Relaxed point defects in HfNbO4 (I41md)

Each is one defect in a periodic cell, named by the atoms that it adds and removes. Nearby atoms may have rearranged, and its site needn't be the most stable one. Unless it was free, the lattice is the bulk crystal's, which may come from another functional.

One O vacancy (Hf16Nb16O63), relaxed in r2SCAN:
95
Lattice="6.7867 6.7813 -6.4096 6.7867 -6.7813 6.4096 -6.7867 -6.7901 -6.4189" pbc="T T T"
O 1.391 0.01 -11.163
Hf 3.393 -3.353 -9.601
O -0.056 -2.027 -9.553
O 3.393 -1.36 -9.561
Nb 0.024 -0.002 -9.615
O 3.393 1.354 -9.602
Hf -3.393 -3.419 -9.523
Hf 3.393 -0.04 -8.104
O 1.982 -3.461 -7.99
O 4.805 -3.461 -7.99
Nb -0.025 -3.421 -7.956
O 1.319 -0.004 -7.985
O 4.784 3.414 -8.018
O -2.038 -3.629 -7.877
Hf -6.755 -6.791 -6.403
Hf -0.032 -6.791 -6.403
O 3.393 -5.433 -6.416
Nb 3.393 -3.405 -6.395
O -0.009 -2.079 -6.365
O 6.795 -2.079 -6.365
O 3.393 -1.414 -6.434
Hf -0.002 -0.008 -6.41
Hf 6.789 -0.008 -6.41
O 3.393 1.397 -6.444
O 0.033 -4.745 -6.334
O 6.753 -4.745 -6.334
O 6.763 2.064 -6.344
Nb 3.393 3.379 -6.323
O 6.78 4.71 -6.345
Nb -3.393 -4.017 -6.242
Nb -3.393 -6.455 -5.026
Nb 3.393 -0.007 -4.86
O -1.391 -6.771 -4.753
O 1.395 -6.848 -4.762
Nb 3.393 -6.831 -4.823
O 5.392 -6.848 -4.762
O -2.073 -3.461 -4.801
Hf 0.008 -3.395 -4.778
O 2.069 -3.411 -4.784
O 4.717 -3.411 -4.784
Hf 6.779 -3.395 -4.778
O 1.395 -0.028 -4.775
O 5.392 -0.028 -4.775
O 8.168 0 -4.772
Hf 6.782 3.393 -4.759
O 4.702 3.382 -4.714
Nb -0.024 -6.783 -3.206
O 3.393 -5.483 -3.202
O 0.026 -4.792 -3.159
O 6.761 -4.792 -3.159
Hf 3.393 -3.435 -3.197
Hf 10.18 -3.375 -3.172
O -0.013 -2.015 -3.192
O 6.8 -2.015 -3.192
O 3.393 -1.373 -3.239
Nb 6.799 -0.006 -3.183
O 3.393 1.309 -3.226
O 6.783 1.986 -3.183
O 0.056 -8.808 -3.144
O 3.393 -8.149 -3.119
Hf 3.393 -0.047 -1.724
O -1.319 -6.786 -1.576
O 1.324 -6.765 -1.567
Hf 3.393 -6.783 -1.612
O 5.463 -6.765 -1.567
O 2.006 -3.373 -1.584
O 4.78 -3.373 -1.584
O 8.789 -3.367 -1.608
O 1.328 -0.039 -1.582
O 5.459 -0.039 -1.582
O 8.109 -0.002 -1.558
Hf 10.18 0.035 -1.636
O 2.038 -10.41 -1.467
Nb 0.025 -10.202 -1.546
Nb -0.004 -3.397 -1.541
Nb 6.791 -3.397 -1.541
O 10.18 -1.398 -0.054
O 3.393 -1.298 0.03
O 3.393 -7.985 0.104
O 3.393 -5.361 0.086
O 6.811 -4.718 0.065
Nb 3.393 -3.274 0.055
O 6.793 -2.071 0.064
Nb 3.393 -6.785 1.532
O 2.073 -10.242 1.609
O 5.405 -6.781 1.637
O 2.06 -3.368 1.644
O 4.727 -3.368 1.644
Hf 6.792 -3.389 1.65
O 8.871 -3.399 1.696
O 3.393 -8.066 3.127
Nb 6.774 -6.787 3.226
O 3.393 -5.465 3.164
O 6.791 -4.796 3.227
O 5.464 -6.783 4.852

One interstitial He atom (HeHf8Nb8O32), relaxed in r2SCAN with the lattice free:
49
Lattice="6.7939 -0.0298 0.0035 -3.3771 -3.3903 9.5845 -0.0132 -0.0024 -25.5643" pbc="T T T"
Hf 3.395 -0.057 -20.754
O 5.463 -0.098 -20.739
O 1.318 -0.029 -20.731
O 0.011 -2.085 -19.1
O 3.383 -1.428 -19.126
Hf -0.018 -0.015 -19.142
O 5.39 -0.044 -17.548
O 0.032 -1.998 -15.982
Hf 3.392 -3.398 -15.932
O 3.341 -1.329 -15.945
Nb -0.005 -0.001 -15.918
Nb 0.012 -3.359 -14.332
O 2.002 -3.34 -14.303
O -2.015 -3.091 -14.318
O 5.466 -0.055 -14.301
Hf 3.399 -0.048 -14.33
Nb 3.422 -3.4 -12.738
O 0.04 -2.059 -12.678
O 3.349 -1.386 -12.684
O 0.049 -2.035 -9.612
O 3.359 -1.359 -9.557
Nb -0.005 -0.036 -9.525
O -1.993 -3.374 -7.978
Hf 3.399 -0.063 -7.951
Nb 0.007 -3.388 -7.94
O 5.487 -0.328 -7.933
O 1.34 -0.038 -7.938
Hf 0.012 -0.04 -6.356
O 0.064 -2.099 -6.304
O 3.363 -1.425 -6.325
O 5.4 -0.035 -4.769
O -2.054 -3.379 -4.729
Hf -3.375 -3.389 -3.152
O 0.019 -2 -3.181
O 3.392 -1.341 -3.15
Nb -0.003 -0.004 -3.134
Hf 3.391 -0.047 -1.553
Nb 0.011 -3.381 -1.531
O 2.017 -3.362 -1.536
O -1.991 -3.305 -1.535
O 5.462 -0.04 -1.523
O 0.026 -2.052 0.115
O 3.371 -1.418 0.08
He 1.685 -1.722 1.64
O 0.032 -2.002 3.202
O 3.366 -1.367 3.196
O -1.982 -3.384 4.822
Nb 0.022 -3.384 4.846
O -2.056 -3.386 8.066

One interstitial Li atom (Hf12LiNb12O48, net moment 0.5 μB), relaxed in r2SCAN with the lattice free:
73
Lattice="-0.0024 -6.8111 6.3863 -0.0009 -0.0127 -12.7862 10.2165 -10.2188 3.1872" pbc="T T T"
O 3.399 -5.45 -9.573
O 0.038 -2.017 -9.598
Hf 10.096 -10.131 -9.547
O 5.502 -6.794 -7.952
Hf 3.472 -6.7 -7.978
Nb 0.014 -3.385 -7.988
O 8.81 -10.234 -7.929
O 2.019 -3.399 -7.942
O 3.379 -8.195 -6.424
O 3.421 -5.383 -6.357
O 0.003 -2.056 -6.366
O 6.811 -8.868 -6.339
O 8.228 -13.615 -4.781
Hf 6.849 -10.203 -4.772
O 8.913 -10.203 -4.769
O 1.386 -6.837 -4.848
Nb 3.387 -6.803 -4.758
O 5.396 -6.82 -4.787
Hf 0.006 -3.356 -4.78
O 4.766 -10.187 -4.725
O 2.079 -3.368 -4.748
O 10.211 -14.924 -3.163
Nb 6.841 -13.611 -3.18
O 6.84 -11.608 -3.171
Hf 3.391 -10.189 -3.177
O 6.826 -8.811 -3.174
O 3.403 -8.13 -3.153
Nb 0.04 -6.816 -3.162
O 3.38 -5.458 -3.159
O 0.05 -4.812 -3.224
O 0.027 -2.006 -3.153
O 4.808 -10.221 -1.587
Nb 6.818 -10.196 -1.567
O 8.832 -10.217 -1.552
Hf 3.41 -6.796 -1.589
O 8.157 -13.611 -1.546
O 1.344 -6.796 -1.538
O 5.475 -6.777 -1.542
O 2.022 -3.367 -1.505
Li 1.691 -1.714 -0.711
Hf 6.809 -13.608 0.018
Nb 3.422 -10.186 0.043
O 6.799 -8.86 0.04
O 3.424 -8.195 0.007
Hf 0.007 -6.806 0.03
O 3.402 -5.432 0.027
O 0.03 -2.04 0.019
O 6.8 -11.538 0.051
Nb 10.15 -13.699 1.58
O 8.187 -13.618 1.645
Hf 6.789 -10.199 1.612
O 8.871 -10.185 1.612
O 1.412 -6.806 1.619
Nb 3.421 -6.834 1.645
O 5.423 -6.79 1.634
Hf 0.008 -3.387 1.593
O 2.096 -3.377 1.619
O 4.728 -10.177 1.674
O 10.207 -14.961 3.232
Nb 6.785 -13.599 3.225
O 6.807 -11.594 3.209
Hf 3.377 -10.191 3.232
O 6.839 -8.797 3.215
Nb 0.022 -6.795 3.234
O 0.04 -4.795 3.208
O 3.396 -8.115 3.29
O 8.152 -13.598 4.824
O 4.806 -10.234 4.807
Nb 6.804 -10.193 4.833
O 1.344 -6.857 4.905
Hf 6.822 -13.598 6.399
O 6.804 -11.531 6.451
Nb 3.506 -10.275 6.453

One interstitial Cu atom (CuHf12Nb12O48, net moment 0.6 μB), relaxed in r2SCAN with the lattice free:
73
Lattice="-0.0042 -6.8138 6.4062 0.0063 -0.0109 -12.8239 10.2309 10.2279 -3.2023" pbc="T T T"
O 6.802 4.74 -12.78
O 1.402 0.072 -11.235
O 4.729 3.399 -11.173
Hf 6.787 3.398 -11.207
O 8.228 6.834 -11.215
Nb 10.231 6.878 -11.231
O 0.022 -2.016 -9.676
Hf 10.134 3.502 -9.657
O 3.412 1.344 -9.561
O 6.835 2.015 -9.598
O 6.844 4.809 -9.622
O 10.212 5.527 -9.62
Nb 6.832 6.818 -9.592
O 2.013 -3.405 -8.01
O 1.344 -0.007 -7.978
Hf 3.42 -0.041 -8.025
O 5.484 -0.004 -7.983
O 4.83 3.396 -8.05
Nb 6.837 3.412 -7.973
O 8.833 3.438 -8.015
O 8.173 6.823 -7.981
Nb 3.408 -3.409 -6.392
O 0.008 -2.059 -6.387
O 3.416 -1.41 -6.404
Hf 6.782 -0.002 -6.389
O 3.455 1.341 -6.419
O 6.812 2.076 -6.374
Nb 3.501 3.314 -6.429
Nb 10.227 3.433 -6.375
O 6.82 4.75 -6.361
Hf 6.858 6.823 -6.414
Hf 0.009 -3.398 -4.821
O 2.077 -3.409 -4.788
O 1.406 0.018 -4.797
Nb 3.406 -0.018 -4.792
O 5.415 -0.003 -4.771
O 4.758 3.392 -4.756
Hf 6.824 3.412 -4.788
O 8.902 3.402 -4.778
O 8.222 6.828 -4.778
O 0.019 -4.809 -3.231
Hf 3.384 -3.392 -3.19
O 0.014 -2.004 -3.228
O 3.397 -1.329 -3.166
Nb 0.015 -0.012 -3.188
O 3.413 1.34 -3.184
O 6.842 2.014 -3.183
Hf 3.434 3.4 -3.183
O 6.815 4.811 -3.204
O 10.219 5.484 -3.189
Nb 6.834 6.829 -3.183
O 10.198 8.174 -3.143
Nb 0.007 -3.407 -1.614
O 2.034 -3.412 -1.555
O 1.329 0.003 -1.554
Hf 3.424 0.026 -1.616
O 5.501 0.014 -1.577
O 4.812 3.417 -1.599
Nb 6.831 3.423 -1.573
O 8.835 3.438 -1.595
Hf 10.148 6.727 -1.574
O 8.127 6.801 -1.542
Hf 0.003 -6.808 -0.005
O 3.555 -1.38 -0.024
O 3.434 1.414 -0.013
O 6.817 2.086 0.029
O 10.217 5.419 0.047
Cu 1.793 -1.678 0.779
O 2.068 -3.478 1.632
O 5.455 0.049 1.6
Nb 3.5 0.086 1.648
O 8.866 3.419 1.596
O 3.404 -1.323 3.205

One interstitial N atom (Hf12NNb12O48, net moment 1 μB), relaxed in r2SCAN with the lattice free:
73
Lattice="0.0106 -6.7224 6.414 -0.0301 -0.0213 -12.8512 10.1177 -10.0877 3.2193" pbc="T T T"
Hf 3.286 -3.405 -9.67
Nb 6.663 -6.76 -9.579
O 3.613 -5.465 -9.498
O 1.943 -3.418 -8.057
O 8.69 -10.115 -7.995
Hf 3.329 -6.784 -7.983
O 5.405 -6.776 -7.989
O 10.082 -12.115 -6.433
O 6.721 -8.805 -6.411
O 3.56 -8.075 -6.438
Nb 3.314 -3.396 -6.376
Hf 6.619 -6.752 -6.349
O 3.331 -5.424 -6.348
O 8.059 -13.489 -4.862
O 8.787 -10.139 -4.856
O 1.311 -6.591 -4.887
Nb 10.045 -13.494 -4.807
O 4.693 -10.066 -4.797
Hf 6.728 -10.108 -4.827
O 1.99 -3.389 -4.772
O 2.227 -8.968 -4.725
Nb 3.257 -7.048 -4.715
O 5.323 -6.791 -4.718
O 3.277 -5.515 -3.28
O 10.033 -14.782 -3.2
O 10.032 -12.193 -3.208
O 6.758 -11.49 -3.232
Hf 10.008 -10.131 -3.217
O 6.78 -8.744 -3.223
Nb 0.02 -6.759 -3.238
Hf 3.317 -3.359 -3.222
Nb 0.005 -0.032 -3.211
O 3.623 -8.063 -3.052
O 5.497 -6.741 -1.676
Hf 10.033 -13.481 -1.592
O 8.707 -10.158 -1.561
O 4.712 -10.142 -1.596
Nb 6.674 -10.113 -1.598
O 1.303 -6.743 -1.576
Hf 3.354 -6.741 -1.572
Nb -0.001 -3.4 -1.558
O 7.994 -13.472 -1.536
O 1.988 -3.378 -1.522
O 3.703 -5.477 -0.053
O 10.089 -14.846 0.048
O 10.086 -12.126 0.048
O 6.692 -11.425 0.028
O 6.71 -8.782 -0.003
O 3.334 -8.104 0.029
O 0.014 -2.076 0.042
Hf 6.643 -6.735 0.096
Nb 3.271 -3.413 0.185
O 1.31 -6.937 1.537
Hf 6.708 -10.104 1.589
O 8.776 -10.107 1.587
N 2.255 -4.507 1.573
Hf 0.366 -3.391 1.611
O 8.048 -13.459 1.691
O 4.649 -10.092 1.654
O 5.32 -6.727 1.655
Nb 3.204 -6.394 1.673
O 6.744 -11.472 3.192
Hf 10.029 -10.1 3.213
O 6.751 -8.73 3.198
O 3.274 -7.98 3.169
O 10.029 -14.792 3.257
Nb 6.879 -13.465 3.352
O 8.1 -13.457 4.778
O 4.695 -10.107 4.836
Nb 6.675 -10.1 4.844
O 1.298 -6.721 4.843
O 10.069 -14.855 6.419
O 6.74 -11.415 6.432

One interstitial Be atom (BeHf12Nb12O48), relaxed in r2SCAN with the lattice free:
73
Lattice="0.0062 -6.8161 6.3915 -0.0033 -0.0083 -12.7916 10.216 10.2215 -3.189" pbc="T T T"
O 6.83 4.742 -12.757
O 1.384 0.047 -11.156
O 4.729 3.416 -11.198
Hf 6.81 3.392 -11.195
O 8.159 6.903 -11.213
Nb 10.125 6.729 -11.091
O 0.258 -2.021 -9.56
O 3.396 1.358 -9.565
O 6.785 2.007 -9.586
O 6.805 4.811 -9.622
Nb 6.822 6.817 -9.553
O 3.139 -1.363 -9.516
O 10.185 8.146 -9.481
Be 1.684 -1.695 -8.803
O 2.017 -3.141 -8.071
O 1.376 -0.282 -8.009
O 5.498 -0.034 -8.005
Hf 3.51 0.12 -7.969
O 4.787 3.407 -7.979
Nb 6.779 3.408 -8.008
O 8.795 3.37 -7.993
Hf 10.204 6.836 -7.956
O 8.133 6.772 -7.926
Nb 10.143 3.519 -6.466
Nb 3.388 -3.369 -6.388
O 3.446 -1.36 -6.416
Hf 0.01 -0.013 -6.387
Hf 6.812 -0.005 -6.404
O 3.388 1.41 -6.4
O 6.793 2.071 -6.392
O 6.828 4.741 -6.372
O 0.015 -4.776 -6.326
O 2.068 -3.416 -4.772
O 1.412 0.018 -4.791
Nb 3.42 -0.022 -4.799
O 5.415 0.033 -4.782
Hf 6.86 3.393 -4.815
O 8.912 3.39 -4.761
O 4.779 3.475 -4.796
O 8.196 6.857 -4.787
Hf 3.418 -3.387 -3.216
O 0.007 -2.021 -3.184
O 3.422 -1.326 -3.186
O 3.4 1.334 -3.157
O 6.782 2.018 -3.197
Hf 3.545 3.335 -3.241
O 6.845 4.795 -3.201
Nb 6.867 6.799 -3.209
O 0.016 -4.79 -3.045
Nb 0.023 -3.357 -1.586
O 2.051 -3.343 -1.603
O 1.341 -0.024 -1.565
Hf 3.411 -0.005 -1.601
O 5.475 -0.002 -1.567
Nb 6.837 3.403 -1.577
O 8.837 3.42 -1.624
O 4.813 3.451 -1.587
O 8.186 6.83 -1.546
O 0.071 -4.746 -0.004
Nb 3.384 -3.361 -0.007
O 3.416 -1.37 0.014
Hf 0.007 -0.029 -0.019
Hf 6.781 -0.012 0.033
O 3.376 1.44 -0.046
O 6.803 2.065 0.022
O 0.031 -2.075 0.089
O 2.118 -3.452 1.64
Hf 0.047 -3.44 1.612
Nb 3.373 0.05 1.567
O 8.888 3.389 1.642
O 5.395 -0.027 1.688
Nb 0.011 -6.788 3.205
O 0.01 -4.821 3.236

One interstitial Ni atom (Hf12Nb12NiO48), relaxed in r2SCAN with the lattice free:
73
Lattice="0.0026 -6.7923 6.4138 -0.0128 -0.0222 -12.8508 10.2042 -10.1939 3.206" pbc="T T T"
Hf 3.419 -3.463 -9.664
Nb 6.786 -6.813 -9.595
O 3.403 -5.501 -9.625
Ni 1.439 -1.807 -8.872
O 8.788 -10.174 -8.09
Hf 3.396 -6.819 -8.047
O 5.461 -6.812 -7.97
O 2.071 -3.423 -7.953
O 10.005 -12.209 -6.577
O 3.423 -5.405 -6.455
O 6.799 -8.874 -6.369
O 3.399 -8.199 -6.424
Hf 0.018 -6.803 -6.438
Hf -0.007 -0.012 -6.408
O 8.142 -13.621 -4.79
Nb 10.14 -13.614 -4.832
O 4.743 -10.184 -4.809
Hf 6.814 -10.214 -4.781
O 8.884 -10.184 -4.804
O 1.386 -6.786 -4.815
Nb 3.406 -6.774 -4.836
O 5.4 -6.82 -4.769
Hf -0.002 -3.403 -4.843
O 2.081 -3.391 -4.819
O 10.183 -14.919 -3.217
O 10.148 -12.269 -3.179
O 6.798 -11.596 -3.194
O 6.81 -8.806 -3.211
O 3.357 -8.128 -3.19
O 3.398 -5.463 -3.206
O 0 -4.751 -3.206
Hf 3.386 -3.395 -3.214
O 0.02 -1.992 -3.246
O 4.808 -10.205 -1.658
O 8.122 -13.603 -1.564
O 8.808 -10.178 -1.628
O 1.366 -6.754 -1.57
O 5.508 -6.788 -1.576
Hf 3.474 -6.738 -1.6
Nb 0.01 -3.363 -1.621
O 2.016 -3.397 -1.577
Nb 6.799 -10.189 -1.544
Nb 10.156 -16.942 -0.021
Hf 6.799 -13.594 0.005
Nb 3.457 -10.193 0.031
O 3.438 -8.176 -0.024
O 3.448 -5.391 -0.006
O 0.014 -2.062 0.027
O 6.799 -11.521 0.053
O 6.798 -8.869 0.057
Hf 0.019 -3.445 1.545
O 8.211 -13.582 1.61
O 8.89 -10.18 1.63
O 1.404 -6.777 1.589
Nb 3.413 -6.81 1.602
O 5.408 -6.787 1.618
O 2.101 -3.445 1.58
O 4.752 -10.187 1.659
Hf 6.819 -10.196 1.653
O 10.191 -14.931 3.175
Nb 6.837 -13.592 3.224
O 6.829 -11.597 3.238
O 6.787 -8.792 3.226
O 3.403 -8.121 3.226
O 0.059 -4.779 3.234
O 8.144 -13.647 4.843
O 4.805 -10.212 4.769
O 1.343 -6.787 4.831
Nb 6.814 -10.169 4.881
Nb 10.2 -16.976 6.426
Hf 6.825 -13.587 6.432
Nb 3.442 -10.17 6.419
O 6.824 -11.513 6.465

One interstitial Zn atom (Hf12Nb12O48Zn), relaxed in r2SCAN with the lattice free:
73
Lattice="-0.0265 -6.8467 6.3317 -0.0191 -0.0449 -12.7118 10.1595 -10.2386 3.1575" pbc="T T T"
O 3.347 -5.572 -9.58
Hf 3.38 -3.517 -9.485
O 0.044 -2.131 -9.493
O 8.774 -10.35 -7.922
Hf 3.358 -6.81 -7.899
O 5.411 -6.771 -7.939
Nb 0.073 -3.458 -7.944
O 2.018 -3.492 -7.901
O 6.709 -8.929 -6.391
O 3.491 -8.331 -6.444
O 3.174 -5.643 -6.239
O 0.142 -4.81 -6.17
O 1.351 -7.436 -5.09
O 8.857 -10.124 -4.857
Hf 6.8 -10.247 -4.786
O 8.177 -13.772 -4.75
O 4.704 -10.264 -4.72
Nb 3.395 -7.145 -4.715
O 5.414 -6.862 -4.748
Nb 1.654 -5.357 -4.693
O 2.018 -3.28 -4.692
O 10.107 -12.256 -3.266
Nb 0.111 -6.897 -3.335
O 0.164 -4.755 -3.26
Nb 6.727 -13.685 -3.219
O 6.843 -11.663 -3.204
O 6.808 -8.852 -3.158
O 3.335 -5.473 -3.248
O 3.421 -8.258 -3.055
O 8.063 -13.698 -1.586
Hf 10.032 -13.366 -1.607
O 4.776 -10.354 -1.613
Nb 6.683 -10.266 -1.579
O 8.83 -10.252 -1.559
O 1.329 -6.829 -1.609
Hf 3.409 -6.776 -1.589
O 5.468 -6.768 -1.571
Nb 0.013 -3.444 -1.614
O 2.029 -3.412 -1.566
Hf 6.719 -13.685 -0.009
O 6.788 -11.607 0.02
Zn 3.418 -10.153 -0.006
O 6.747 -8.897 -0.028
O 3.374 -8.061 0.039
O 3.387 -5.434 0.043
O 0.055 -4.747 0.037
O 10.1 -12.208 0.067
O 8.158 -13.784 1.529
O 8.827 -10.146 1.459
O 4.692 -10.227 1.591
Hf 6.701 -10.231 1.56
O 1.292 -6.894 1.644
Nb 3.393 -6.916 1.578
O 5.426 -6.833 1.611
O 2.105 -3.355 1.615
Hf 0.015 -3.338 1.559
Hf 10.094 -17.012 3.023
O 9.99 -12.346 3.074
O 6.858 -11.656 3.13
Hf 10.049 -10.279 3.099
Nb -0.016 -6.756 3.098
O 0.025 -4.784 3.139
Nb 6.779 -13.669 3.163
Hf 3.433 -10.177 3.166
O 6.8 -8.84 3.191
O 3.405 -8.131 3.199
O 4.791 -10.358 4.735
O 1.252 -6.825 4.664
O 8.116 -13.663 4.776
Nb 6.784 -10.241 4.77
Hf 6.809 -13.658 6.356
O 6.79 -11.582 6.399
Nb 3.412 -10.291 6.371

One interstitial F atom (FHf12Nb12O48, net moment 1 μB), relaxed in r2SCAN with the lattice free:
73
Lattice="-0.016 -6.7406 6.3697 -0.0142 -0.0361 -12.7793 10.1473 -10.0944 3.1762" pbc="T T T"
O 3.325 -5.472 -9.585
Hf 3.363 -3.389 -9.583
O 5.419 -6.939 -8.255
O 8.78 -10.148 -8.029
Hf 3.349 -6.725 -7.985
O 1.971 -3.367 -7.964
Nb 0.028 -3.401 -7.933
F 2.137 -5.514 -6.498
O 10.046 -12.146 -6.361
Nb 10.104 -10.136 -6.371
O 6.664 -8.72 -6.353
O 3.355 -8.173 -6.398
Hf 0.083 -6.733 -6.386
Hf 6.37 -6.634 -6.423
O 4.386 -5.674 -6.426
Nb 3.395 -3.633 -6.321
O 8.057 -13.479 -4.787
O 4.674 -10.151 -4.765
Hf 6.737 -10.067 -4.791
Nb 3.346 -6.688 -4.828
O 8.788 -10.091 -4.727
O 1.311 -6.881 -4.678
O 1.972 -3.416 -4.73
O 5.423 -6.805 -4.498
O 9.908 -14.792 -3.159
Nb 6.839 -13.479 -3.225
O 6.753 -11.479 -3.181
Hf 10.137 -10.111 -3.216
O 3.37 -8.08 -3.214
Hf 3.368 -3.432 -3.209
O 10.074 -12.17 -3.144
O 6.806 -8.749 -3.124
O 3.31 -5.445 -3.086
Hf 10.064 -13.484 -1.561
O 7.92 -13.445 -1.584
O 4.754 -10.126 -1.613
Nb 6.698 -10.106 -1.56
O 1.301 -6.803 -1.566
Hf 3.379 -6.847 -1.607
O 5.457 -6.746 -1.62
Nb 0 -3.376 -1.573
O 1.958 -3.386 -1.562
O 8.803 -10.098 -1.535
O 10.035 -14.874 0.031
O 9.999 -12.136 0.015
O 6.87 -11.418 0.049
Nb 10.095 -10.105 -0.015
O 6.764 -8.773 0.046
Hf 6.707 -6.71 -0.014
O 3.392 -8.162 0.092
O 3.379 -5.472 0.086
O 8.029 -13.469 1.619
Hf 6.784 -10.09 1.636
O 8.883 -10.077 1.586
Nb 3.372 -6.829 1.603
Hf 0 -3.352 1.621
O 2.046 -3.373 1.631
O 4.732 -10.139 1.657
O 1.3 -6.772 1.702
O 5.445 -6.729 1.694
Nb 6.856 -13.47 3.149
O 10.11 -14.788 3.23
O 10.104 -12.129 3.207
O 6.803 -11.467 3.248
O 6.863 -8.73 3.196
O 3.364 -8.044 3.176
O 1.268 -6.941 4.615
O 8.048 -13.481 4.788
O 4.754 -10.137 4.766
Nb 6.778 -10.047 4.827
O 10.116 -14.834 6.407
O 6.775 -11.385 6.431
Nb 3.379 -10.102 6.384

One interstitial H atom (HHf12Nb12O48, net moment 3 μB), relaxed in r2SCAN with the lattice free:
73
Lattice="0.0253 -6.7694 6.3683 -0.0488 -0.0393 -12.779 10.1765 -10.1751 3.2032" pbc="T T T"
Nb 6.656 -6.818 -9.615
O 3.606 -5.466 -9.466
O 5.467 -6.872 -7.962
O 8.745 -10.257 -7.947
Hf 3.392 -6.784 -7.891
O 1.997 -3.43 -7.912
O 10.135 -12.21 -6.351
O 6.762 -8.888 -6.367
O -0.014 -4.731 -6.386
O 3.355 -8.208 -6.337
O 3.42 -5.408 -6.325
O 1.377 -6.838 -4.855
Nb 10.131 -13.621 -4.782
Hf 6.729 -10.206 -4.782
O 8.799 -10.191 -4.824
O 4.683 -10.144 -4.751
O 5.385 -6.85 -4.803
Hf -0.014 -3.361 -4.809
O 8.023 -13.638 -4.681
Nb 3.373 -6.781 -4.688
O 2.052 -3.43 -4.73
O 9.988 -12.322 -3.312
Hf 10.047 -10.195 -3.225
O 6.803 -8.804 -3.173
Nb 0.022 -6.808 -3.219
Nb 6.737 -6.806 -3.156
O 0.006 -2.031 -3.192
O 6.791 -11.568 -3.146
Hf 3.391 -10.179 -3.131
O 3.39 -8.104 -3.083
O 3.369 -5.469 -3.102
O 8.078 -13.576 -1.651
Nb 6.798 -10.193 -1.553
O 1.292 -6.774 -1.584
Nb 0.011 -3.394 -1.623
O 8.819 -10.164 -1.512
O 4.81 -10.136 -1.544
Hf 3.354 -6.785 -1.491
O 5.418 -6.758 -1.54
O 1.987 -3.443 -1.526
O 10.145 -14.958 -0.047
Hf 6.836 -13.594 -0.004
O 6.788 -11.531 0.04
Nb 3.41 -10.139 0.048
Hf 6.735 -6.795 0.016
O 6.764 -8.851 0.052
O 3.431 -8.151 0.088
O 3.258 -5.41 0.147
O 0.017 -4.749 0.051
O 1.29 -7.399 1.354
O 8.178 -13.613 1.629
Hf 6.84 -10.183 1.604
O 8.905 -10.17 1.562
O 4.754 -10.193 1.669
O 5.402 -6.804 1.736
O 2.058 -3.368 1.72
Nb 3.079 -6.74 1.782
H 1.684 -5.762 2.583
Nb 0.224 -6.746 3.125
O 10.172 -12.241 3.208
O 6.822 -11.584 3.211
Hf 3.423 -10.168 3.209
Hf 10.129 -10.167 3.194
O 6.799 -8.816 3.241
O 3.382 -8.108 3.304
Hf 10.173 -13.556 4.765
O 8.1 -13.547 4.832
Nb 6.79 -10.174 4.814
O 1.37 -6.707 4.83
O 4.782 -10.242 4.858
Nb 3.399 -10.147 6.446
O 10.053 -14.84 6.491
O 6.769 -11.511 6.457
